Relaxed structures from a DFT study of a neutral Sn atom on Si's site in clean Si(001)-2×1

They can include metastable forms and reference structures, such as a clean host or a free molecule. Learned potentials proposed many of the starting structures, and made any amorphous part.

A slab (H32Si223Sn), relaxed in r2SCAN+rVV10 with the first 64 atoms held:
256
Lattice="15.3748 0 0 0 15.3748 0 0 0 32.5" pbc="T T F"
H 1.133 1.922 6
H 2.711 1.922 6
H 4.977 1.922 6
H 6.554 1.922 6
H 8.82 1.922 6
H 10.398 1.922 6
H 12.664 1.922 6
H 14.242 1.922 6
H 1.133 5.766 6
H 2.711 5.766 6
H 4.977 5.766 6
H 6.554 5.766 6
H 8.82 5.766 6
H 10.398 5.766 6
H 12.664 5.766 6
H 14.242 5.766 6
H 1.133 9.609 6
H 2.711 9.609 6
H 4.977 9.609 6
H 6.554 9.609 6
H 8.82 9.609 6
H 10.398 9.609 6
H 12.664 9.609 6
H 14.242 9.609 6
H 1.133 13.453 6
H 2.711 13.453 6
H 4.977 13.453 6
H 6.554 13.453 6
H 8.82 13.453 6
H 10.398 13.453 6
H 12.664 13.453 6
H 14.242 13.453 6
Si 0 1.922 6.968
Si 3.844 1.922 6.968
Si 7.687 1.922 6.968
Si 11.531 1.922 6.968
Si 0 5.766 6.968
Si 3.844 5.766 6.968
Si 7.687 5.766 6.968
Si 11.531 5.766 6.968
Si 0 9.609 6.968
Si 3.844 9.609 6.968
Si 7.687 9.609 6.968
Si 11.531 9.609 6.968
Si 0 13.453 6.968
Si 3.844 13.453 6.968
Si 7.687 13.453 6.968
Si 11.531 13.453 6.968
Si 0 0 8.327
Si 3.844 0 8.327
Si 7.687 0 8.327
Si 11.531 0 8.327
Si 0 3.844 8.327
Si 3.844 3.844 8.327
Si 7.687 3.844 8.327
Si 11.531 3.844 8.327
Si 0 7.687 8.327
Si 3.844 7.687 8.327
Si 7.687 7.687 8.327
Si 11.531 7.687 8.327
Si 0 11.531 8.327
Si 3.844 11.531 8.327
Si 7.687 11.531 8.327
Si 11.531 11.531 8.327
Si 5.766 -0.001 9.689
Si 9.609 -0.001 9.682
Si 1.921 3.843 9.681
Si 5.765 3.843 9.689
Si 9.609 3.843 9.682
Si 13.454 3.843 9.688
Si 1.921 7.688 9.68
Si 5.766 7.688 9.689
Si 9.61 7.688 9.682
Si 13.454 7.688 9.688
Si 1.92 11.535 9.678
Si 5.766 11.532 9.689
Si 9.608 11.532 9.681
Si 13.455 11.535 9.686
Si 1.92 15.371 9.678
Si 13.455 15.371 9.686
Si 1.916 1.916 11.029
Si 9.609 1.92 11.037
Si 13.459 1.916 11.044
Si 1.921 5.766 11.036
Si 9.61 5.766 11.037
Si 1.916 9.616 11.029
Si 9.609 9.611 11.037
Si 13.459 9.615 11.044
Si 1.922 13.453 11.039
Si 9.609 13.453 11.04
Si 5.765 1.92 11.051
Si 5.764 5.766 11.051
Si 13.455 5.766 11.05
Si 5.765 9.611 11.051
Si 5.766 13.453 11.053
Si 13.453 13.453 11.053
Si 0.009 1.919 12.404
Si 3.826 1.91 12.39
Si 7.696 1.921 12.406
Si 11.532 1.911 12.391
Si 0.009 5.766 12.406
Si 3.833 5.766 12.402
Si 7.696 5.766 12.402
Si 11.525 5.766 12.402
Si 0.009 9.611 12.404
Si 3.826 9.622 12.39
Si 7.696 9.609 12.406
Si 11.532 9.621 12.39
Si 0.009 13.453 12.406
Si 3.836 13.453 12.407
Si 7.696 13.453 12.407
Si 11.522 13.453 12.407
Si 3.819 3.828 13.743
Si 11.538 3.828 13.744
Si 3.811 7.705 13.742
Si 11.53 7.704 13.742
Si 0.009 -0.001 13.767
Si 3.826 0 13.766
Si 7.696 0 13.769
Si 11.515 0 13.766
Si 0.018 3.841 13.764
Si 7.705 3.846 13.764
Si 0.01 7.689 13.765
Si 7.697 7.685 13.765
Si 0.017 11.531 13.766
Si 3.835 11.532 13.767
Si 7.704 11.53 13.768
Si 11.524 11.532 13.767
Si 5.759 0.001 15.101
Si 13.448 -0.001 15.1
Si 5.748 3.822 15.068
Si 9.637 3.824 15.124
Si 13.461 3.842 15.098
Si 5.737 7.711 15.068
Si 9.629 7.707 15.124
Si 13.45 7.69 15.098
Si 5.771 11.53 15.103
Si 13.46 11.532 15.1
Si 1.917 -0.001 15.155
Si 9.605 0.001 15.155
Si 1.926 3.842 15.153
Si 1.917 7.688 15.153
Si 1.926 11.532 15.155
Si 9.614 11.53 15.155
Si 5.627 5.767 16.348
Si 13.454 1.921 16.449
Si 9.745 5.766 16.431
Si 13.475 5.766 16.447
Si 13.455 9.61 16.449
Si 1.921 1.921 16.526
Si 5.762 1.922 16.453
Si 9.61 1.923 16.529
Si 1.905 5.765 16.528
Si 1.921 9.609 16.526
Si 5.764 9.609 16.455
Si 9.611 9.609 16.529
Si 1.922 13.452 16.528
Si 5.766 13.453 16.453
Si 9.61 13.453 16.527
Si 13.453 13.453 16.452
Si 11.572 1.919 17.847
Si 15.335 1.92 17.849
Si 11.611 5.764 17.848
Si 11.573 9.613 17.848
Si 15.335 9.609 17.849
Si 3.881 1.919 17.851
Si 7.645 1.884 17.852
Si 3.85 5.765 17.85
Sn 7.646 5.77 17.859
Si 15.337 5.765 17.853
Si 3.881 9.612 17.851
Si 7.648 9.647 17.856
Si 3.884 13.452 17.851
Si 7.649 13.455 17.853
Si 11.571 13.451 17.85
Si 15.335 13.453 17.851
Si 11.614 -0.001 19.208
Si 15.341 0 19.213
Si 3.88 3.839 19.213
Si 11.564 3.839 19.208
Si 15.29 3.84 19.21
Si 3.932 7.691 19.21
Si 11.617 7.692 19.205
Si 15.343 7.689 19.213
Si 3.876 11.532 19.215
Si 11.563 11.531 19.213
Si 15.289 11.529 19.21
Si 7.602 11.551 19.216
Si 3.928 15.373 19.212
Si 7.653 15.358 19.218
Si 7.595 3.702 19.316
Si 7.657 7.833 19.327
Si 1.953 0.001 20.45
Si 1.892 3.842 20.449
Si 1.957 7.691 20.449
Si 1.888 11.532 20.45
Si 9.643 0.005 20.452
Si 9.596 3.821 20.48
Si 9.671 7.719 20.489
Si 9.579 11.534 20.456
Si 13.48 0 20.686
Si 5.71 3.814 20.731
Si 13.42 3.839 20.688
Si 5.772 7.715 20.73
Si 13.482 7.688 20.687
Si 5.731 11.533 20.696
Si 13.421 11.528 20.688
Si 5.791 15.373 20.696
Si 1.926 1.921 21.788
Si 9.633 1.911 21.816
Si 1.924 5.767 21.779
Si 9.607 5.768 21.782
Si 1.926 9.612 21.787
Si 9.632 9.634 21.826
Si 1.916 13.454 21.784
Si 9.607 13.459 21.783
Si 5.749 1.901 22.129
Si 13.45 1.917 22.096
Si 5.767 5.764 22.1
Si 13.45 5.764 22.088
Si 5.748 9.628 22.128
Si 13.454 9.608 22.096
Si 5.759 13.453 22.102
Si 13.446 13.451 22.087
Si 0.111 2.027 23.328
Si 7.801 2.021 23.344
Si 0.111 5.659 23.323
Si 7.803 5.66 23.333
Si 3.729 5.866 23.332
Si 11.417 5.861 23.327
Si 0.113 9.716 23.33
Si 0.101 13.345 23.326
Si 7.8 13.346 23.333
Si 11.414 13.55 23.326
Si 3.72 13.555 23.339
Si 3.718 1.796 23.36
Si 11.435 1.793 23.365
Si 3.719 9.513 23.358
Si 11.444 9.502 23.374
Si 7.796 9.726 23.351
Si 2.844 3.836 24.074
Si 10.544 3.827 24.077
Si 0.997 7.686 24.065
Si 8.678 7.693 24.074
Si 2.823 11.534 24.087
Si 10.545 11.522 24.088
Si 0.984 15.369 24.072
Si 8.687 15.368 24.082
Si 0.622 3.845 24.782
Si 8.32 3.844 24.791
Si 3.213 7.68 24.795
Si 10.899 7.67 24.794
Si 0.599 11.535 24.793
Si 8.316 11.54 24.809
Si 10.909 15.347 24.813
Si 3.197 15.358 24.81

A slab (H32Si223Sn), relaxed in r2SCAN+rVV10 with the first 64 atoms held:
256
Lattice="15.3748 0 0 0 15.3748 0 0 0 32.5" pbc="T T F"
H 1.133 1.922 6
H 2.711 1.922 6
H 4.977 1.922 6
H 6.554 1.922 6
H 8.82 1.922 6
H 10.398 1.922 6
H 12.664 1.922 6
H 14.242 1.922 6
H 1.133 5.766 6
H 2.711 5.766 6
H 4.977 5.766 6
H 6.554 5.766 6
H 8.82 5.766 6
H 10.398 5.766 6
H 12.664 5.766 6
H 14.242 5.766 6
H 1.133 9.609 6
H 2.711 9.609 6
H 4.977 9.609 6
H 6.554 9.609 6
H 8.82 9.609 6
H 10.398 9.609 6
H 12.664 9.609 6
H 14.242 9.609 6
H 1.133 13.453 6
H 2.711 13.453 6
H 4.977 13.453 6
H 6.554 13.453 6
H 8.82 13.453 6
H 10.398 13.453 6
H 12.664 13.453 6
H 14.242 13.453 6
Si 0 1.922 6.968
Si 3.844 1.922 6.968
Si 7.687 1.922 6.968
Si 11.531 1.922 6.968
Si 0 5.766 6.968
Si 3.844 5.766 6.968
Si 7.687 5.766 6.968
Si 11.531 5.766 6.968
Si 0 9.609 6.968
Si 3.844 9.609 6.968
Si 7.687 9.609 6.968
Si 11.531 9.609 6.968
Si 0 13.453 6.968
Si 3.844 13.453 6.968
Si 7.687 13.453 6.968
Si 11.531 13.453 6.968
Si 0 0 8.327
Si 3.844 0 8.327
Si 7.687 0 8.327
Si 11.531 0 8.327
Si 0 3.844 8.327
Si 3.844 3.844 8.327
Si 7.687 3.844 8.327
Si 11.531 3.844 8.327
Si 0 7.687 8.327
Si 3.844 7.687 8.327
Si 7.687 7.687 8.327
Si 11.531 7.687 8.327
Si 0 11.531 8.327
Si 3.844 11.531 8.327
Si 7.687 11.531 8.327
Si 11.531 11.531 8.327
Si 5.766 -0.001 9.689
Si 9.608 -0.001 9.681
Si 1.921 3.843 9.681
Si 5.766 3.843 9.689
Si 9.61 3.843 9.682
Si 13.454 3.843 9.688
Si 1.921 7.688 9.681
Si 5.765 7.688 9.689
Si 9.609 7.688 9.682
Si 13.454 7.688 9.688
Si 1.92 11.535 9.678
Si 5.766 11.532 9.689
Si 9.609 11.532 9.682
Si 13.455 11.535 9.686
Si 1.92 15.371 9.678
Si 13.455 15.371 9.686
Si 1.916 1.916 11.029
Si 9.609 1.92 11.037
Si 13.459 1.916 11.044
Si 1.921 5.765 11.036
Si 9.61 5.766 11.037
Si 1.916 9.615 11.029
Si 9.609 9.611 11.037
Si 13.459 9.615 11.044
Si 1.922 13.453 11.039
Si 9.609 13.453 11.04
Si 5.765 1.921 11.051
Si 5.764 5.765 11.051
Si 13.455 5.766 11.05
Si 5.765 9.611 11.051
Si 5.766 13.453 11.053
Si 13.453 13.453 11.053
Si 0.009 1.92 12.404
Si 3.826 1.91 12.39
Si 7.696 1.922 12.406
Si 11.532 1.91 12.391
Si 0.009 5.765 12.406
Si 3.833 5.766 12.402
Si 7.695 5.765 12.402
Si 11.526 5.766 12.402
Si 0.009 9.612 12.404
Si 3.826 9.621 12.39
Si 7.696 9.609 12.406
Si 11.532 9.621 12.39
Si 0.008 13.453 12.406
Si 3.836 13.454 12.407
Si 7.695 13.453 12.408
Si 11.523 13.453 12.407
Si 3.811 3.827 13.742
Si 11.53 3.828 13.743
Si 3.819 7.704 13.743
Si 11.538 7.704 13.744
Si 0.018 -0.001 13.766
Si 3.835 0 13.767
Si 7.704 0 13.768
Si 11.523 0 13.767
Si 0.01 3.841 13.765
Si 7.696 3.846 13.765
Si 0.018 7.689 13.764
Si 7.705 7.685 13.764
Si 0.009 11.532 13.767
Si 3.826 11.532 13.766
Si 7.695 11.53 13.769
Si 11.515 11.532 13.766
Si 5.771 0.001 15.103
Si 13.46 -0.001 15.1
Si 5.737 3.82 15.068
Si 9.628 3.823 15.124
Si 13.45 3.841 15.098
Si 5.748 7.709 15.068
Si 9.637 7.707 15.124
Si 13.461 7.69 15.097
Si 5.759 11.531 15.102
Si 13.448 11.532 15.1
Si 1.927 0 15.155
Si 9.614 0.001 15.155
Si 1.917 3.843 15.153
Si 1.926 7.689 15.153
Si 1.917 11.532 15.155
Si 9.605 11.53 15.155
Si 5.627 5.765 16.349
Si 13.455 1.921 16.449
Si 9.745 5.765 16.431
Si 13.476 5.766 16.447
Si 13.454 9.61 16.449
Si 1.922 1.922 16.527
Si 5.763 1.922 16.456
Si 9.611 1.922 16.529
Si 1.906 5.766 16.528
Si 1.921 9.61 16.526
Si 5.762 9.609 16.453
Si 9.61 9.608 16.529
Si 1.922 13.454 16.528
Si 5.766 13.453 16.453
Si 9.609 13.453 16.527
Si 13.453 13.453 16.451
Si 11.573 1.917 17.847
Si 15.336 1.923 17.849
Si 11.611 5.766 17.847
Si 11.572 9.611 17.847
Si 15.335 9.611 17.849
Si 11.57 13.453 17.849
Si 3.881 1.919 17.852
Si 7.648 1.885 17.857
Si 3.85 5.766 17.851
Sn 7.645 5.762 17.86
Si 15.337 5.767 17.852
Si 3.881 9.612 17.851
Si 7.645 9.647 17.853
Si 3.884 13.454 17.852
Si 7.649 13.452 17.853
Si 15.335 13.454 17.851
Si 3.876 -0.001 19.216
Si 11.562 -0.001 19.212
Si 15.29 0.002 19.209
Si 3.933 3.84 19.211
Si 11.617 3.839 19.204
Si 15.344 3.843 19.212
Si 3.879 7.692 19.214
Si 11.562 7.691 19.207
Si 15.29 7.691 19.21
Si 3.928 11.533 19.212
Si 7.654 11.548 19.219
Si 11.614 11.531 19.208
Si 15.341 11.532 19.212
Si 7.601 15.354 19.217
Si 7.657 3.699 19.328
Si 7.594 7.829 19.318
Si 1.957 3.844 20.45
Si 1.891 7.692 20.45
Si 1.954 11.533 20.45
Si 1.888 0.002 20.451
Si 9.671 3.811 20.488
Si 9.595 7.707 20.481
Si 9.644 11.525 20.453
Si 9.578 15.369 20.456
Si 13.42 0.002 20.686
Si 5.772 3.817 20.732
Si 13.482 3.843 20.685
Si 5.709 7.716 20.732
Si 13.419 7.692 20.686
Si 5.792 11.534 20.697
Si 13.481 11.532 20.685
Si 5.731 15.373 20.697
Si 1.925 1.923 21.788
Si 9.632 1.896 21.823
Si 1.924 5.768 21.78
Si 9.607 5.761 21.785
Si 1.925 9.614 21.788
Si 9.633 9.619 21.816
Si 9.608 13.445 21.785
Si 1.917 13.455 21.785
Si 5.747 1.904 22.129
Si 13.453 1.923 22.093
Si 5.766 5.767 22.103
Si 13.45 5.767 22.086
Si 5.748 9.63 22.131
Si 13.45 9.614 22.094
Si 5.759 13.453 22.103
Si 13.446 13.454 22.086
Si 0.11 1.813 23.329
Si 7.798 1.807 23.348
Si 3.728 5.665 23.336
Si 11.419 5.669 23.328
Si 0.109 5.869 23.321
Si 7.803 5.871 23.337
Si 0.109 9.502 23.327
Si 7.802 9.511 23.344
Si 3.721 13.351 23.342
Si 11.416 13.355 23.328
Si 0.1 13.557 23.324
Si 7.799 13.56 23.336
Si 3.718 2.018 23.359
Si 11.443 2.029 23.37
Si 3.717 9.735 23.36
Si 11.436 9.739 23.363
Si 10.546 0.009 24.087
Si 0.988 3.842 24.068
Si 8.682 3.84 24.074
Si 2.843 7.694 24.077
Si 10.548 7.704 24.078
Si 0.98 11.533 24.073
Si 8.688 11.538 24.083
Si 2.823 15.37 24.087
Si 3.206 3.85 24.796
Si 10.903 3.86 24.794
Si 0.617 7.684 24.781
Si 8.323 7.689 24.791
Si 3.194 11.546 24.812
Si 10.911 11.558 24.814
Si 0.598 15.368 24.791
Si 8.317 15.368 24.806

A slab (H32Si223Sn), relaxed in r2SCAN+rVV10 with the first 64 atoms held:
256
Lattice="15.3748 0 0 0 15.3748 0 0 0 32.5" pbc="T T F"
H 1.133 1.922 6
H 2.711 1.922 6
H 4.977 1.922 6
H 6.554 1.922 6
H 8.82 1.922 6
H 10.398 1.922 6
H 12.664 1.922 6
H 14.242 1.922 6
H 1.133 5.766 6
H 2.711 5.766 6
H 4.977 5.766 6
H 6.554 5.766 6
H 8.82 5.766 6
H 10.398 5.766 6
H 12.664 5.766 6
H 14.242 5.766 6
H 1.133 9.609 6
H 2.711 9.609 6
H 4.977 9.609 6
H 6.554 9.609 6
H 8.82 9.609 6
H 10.398 9.609 6
H 12.664 9.609 6
H 14.242 9.609 6
H 1.133 13.453 6
H 2.711 13.453 6
H 4.977 13.453 6
H 6.554 13.453 6
H 8.82 13.453 6
H 10.398 13.453 6
H 12.664 13.453 6
H 14.242 13.453 6
Si 0 1.922 6.968
Si 3.844 1.922 6.968
Si 7.687 1.922 6.968
Si 11.531 1.922 6.968
Si 0 5.766 6.968
Si 3.844 5.766 6.968
Si 7.687 5.766 6.968
Si 11.531 5.766 6.968
Si 0 9.609 6.968
Si 3.844 9.609 6.968
Si 7.687 9.609 6.968
Si 11.531 9.609 6.968
Si 0 13.453 6.968
Si 3.844 13.453 6.968
Si 7.687 13.453 6.968
Si 11.531 13.453 6.968
Si 0 0 8.327
Si 3.844 0 8.327
Si 7.687 0 8.327
Si 11.531 0 8.327
Si 0 3.844 8.327
Si 3.844 3.844 8.327
Si 7.687 3.844 8.327
Si 11.531 3.844 8.327
Si 0 7.687 8.327
Si 3.844 7.687 8.327
Si 7.687 7.687 8.327
Si 11.531 7.687 8.327
Si 0 11.531 8.327
Si 3.844 11.531 8.327
Si 7.687 11.531 8.327
Si 11.531 11.531 8.327
Si 1.922 0 9.683
Si 5.765 0 9.691
Si 9.61 0 9.683
Si 13.453 0 9.691
Si 1.922 3.844 9.684
Si 5.757 3.83 9.678
Si 9.617 3.83 9.671
Si 13.453 3.844 9.692
Si 1.922 7.687 9.685
Si 5.767 7.687 9.691
Si 9.608 7.687 9.683
Si 13.453 7.687 9.692
Si 1.922 11.531 9.684
Si 5.757 11.545 9.678
Si 9.617 11.545 9.671
Si 13.452 11.531 9.692
Si 1.921 1.922 11.041
Si 9.61 1.919 11.044
Si 5.746 5.745 11.03
Si 9.629 5.745 11.016
Si 1.922 5.765 11.043
Si 1.922 9.609 11.043
Si 5.746 9.629 11.03
Si 9.629 9.629 11.016
Si 1.921 13.453 11.041
Si 9.61 13.456 11.043
Si 5.765 1.919 11.057
Si 13.454 1.922 11.055
Si 13.453 5.766 11.058
Si 13.453 9.609 11.057
Si 5.765 13.456 11.057
Si 13.454 13.453 11.055
Si 7.695 5.632 12.317
Si 7.695 9.743 12.317
Si 0.008 1.921 12.41
Si 3.834 1.921 12.41
Si 7.695 1.901 12.413
Si 11.524 1.921 12.41
Si 0.008 5.766 12.412
Si 3.834 5.763 12.414
Si 11.523 5.763 12.415
Si 0.008 9.608 12.412
Si 3.834 9.612 12.414
Si 11.523 9.612 12.415
Si 0.008 13.453 12.41
Si 3.834 13.454 12.41
Si 7.696 13.473 12.413
Si 11.524 13.454 12.41
Si 0.009 0 13.772
Si 3.826 0 13.772
Si 7.696 0 13.779
Si 11.515 0 13.772
Si 0.017 3.843 13.772
Si 3.832 3.841 13.773
Si 7.705 3.806 13.773
Si 11.526 3.841 13.774
Si 0.009 7.687 13.775
Si 3.787 7.688 13.775
Sn 7.699 7.687 13.787
Si 11.551 7.688 13.778
Si 0.017 11.531 13.772
Si 3.832 11.534 13.773
Si 11.526 11.534 13.774
Si 7.705 11.568 13.773
Si 5.757 0 15.11
Si 13.448 0 15.107
Si 5.768 3.844 15.106
Si 13.461 3.843 15.109
Si 13.467 7.687 15.112
Si 5.768 11.53 15.106
Si 13.461 11.532 15.109
Si 1.917 0 15.161
Si 9.608 0 15.163
Si 1.925 3.843 15.162
Si 9.618 3.844 15.161
Si 1.897 7.688 15.166
Si 5.616 7.688 15.214
Si 1.925 11.532 15.162
Si 9.618 11.53 15.161
Si 9.748 7.687 15.271
Si 1.921 1.921 16.534
Si 5.763 1.923 16.459
Si 9.612 1.923 16.535
Si 13.454 1.921 16.458
Si 5.74 5.743 16.493
Si 1.921 5.762 16.538
Si 13.456 5.763 16.461
Si 1.92 9.612 16.538
Si 5.74 9.632 16.493
Si 13.456 9.612 16.461
Si 1.921 13.454 16.534
Si 5.763 13.452 16.459
Si 9.612 13.452 16.535
Si 13.454 13.454 16.458
Si 9.637 5.742 16.571
Si 9.637 9.633 16.571
Si 3.881 1.922 17.86
Si 7.648 1.922 17.855
Si 11.574 1.921 17.859
Si 15.336 1.921 17.858
Si 3.867 5.746 17.885
Si 11.591 5.746 17.885
Si 7.649 5.768 17.86
Si 15.336 5.763 17.861
Si 3.866 9.628 17.886
Si 7.649 9.607 17.86
Si 11.591 9.628 17.885
Si 15.336 9.613 17.861
Si 3.881 13.452 17.86
Si 7.648 13.453 17.854
Si 11.574 13.452 17.859
Si 15.335 13.455 17.858
Si 3.927 0 19.217
Si 7.655 0 19.217
Si 11.618 -0.001 19.217
Si 15.343 0 19.221
Si 3.865 3.83 19.24
Si 7.604 3.843 19.215
Si 11.577 3.829 19.24
Si 15.29 3.841 19.22
Si 3.926 7.687 19.221
Si 7.655 7.687 19.222
Si 11.621 7.687 19.221
Si 15.342 7.688 19.22
Si 3.865 11.545 19.24
Si 7.603 11.532 19.215
Si 11.577 11.544 19.24
Si 15.289 11.535 19.22
Si 1.954 0.002 20.459
Si 9.642 -0.001 20.454
Si 1.88 3.837 20.47
Si 9.577 3.84 20.457
Si 1.953 7.689 20.459
Si 9.645 7.686 20.455
Si 1.879 11.542 20.471
Si 9.577 11.532 20.456
Si 5.797 0 20.693
Si 13.486 0 20.698
Si 5.737 3.841 20.697
Si 13.432 3.835 20.709
Si 5.795 7.687 20.696
Si 13.487 7.688 20.699
Si 5.737 11.534 20.697
Si 13.432 11.539 20.71
Si 1.917 1.918 21.802
Si 9.61 1.919 21.791
Si 1.92 5.767 21.793
Si 9.611 5.763 21.789
Si 1.919 9.612 21.793
Si 9.611 9.608 21.788
Si 1.916 13.462 21.803
Si 9.609 13.453 21.79
Si 5.768 1.92 22.1
Si 13.459 1.915 22.109
Si 5.766 5.764 22.098
Si 13.456 5.765 22.103
Si 5.766 9.61 22.098
Si 13.456 9.61 22.103
Si 5.767 13.455 22.1
Si 13.459 13.459 22.111
Si 3.735 1.813 23.341
Si 11.42 1.814 23.338
Si 7.8 2.027 23.339
Si 0.112 5.657 23.344
Si 7.8 5.657 23.335
Si 3.733 5.871 23.336
Si 11.421 5.874 23.337
Si 3.733 9.504 23.336
Si 11.42 9.504 23.336
Si 0.113 9.714 23.344
Si 7.8 9.716 23.335
Si 7.8 13.348 23.338
Si 3.735 13.562 23.341
Si 11.42 13.563 23.339
Si 0.113 2.02 23.353
Si 0.111 13.35 23.356
Si 8.684 0 24.076
Si 2.849 3.842 24.074
Si 10.541 3.845 24.074
Si 0.998 7.685 24.078
Si 8.682 7.687 24.071
Si 2.85 11.533 24.074
Si 10.538 11.533 24.072
Si 1.001 15.372 24.095
Si 3.228 0 24.806
Si 10.904 0.001 24.799
Si 0.63 3.842 24.801
Si 8.319 3.844 24.794
Si 3.22 7.687 24.794
Si 10.902 7.689 24.794
Si 0.631 11.528 24.803
Si 8.318 11.531 24.793
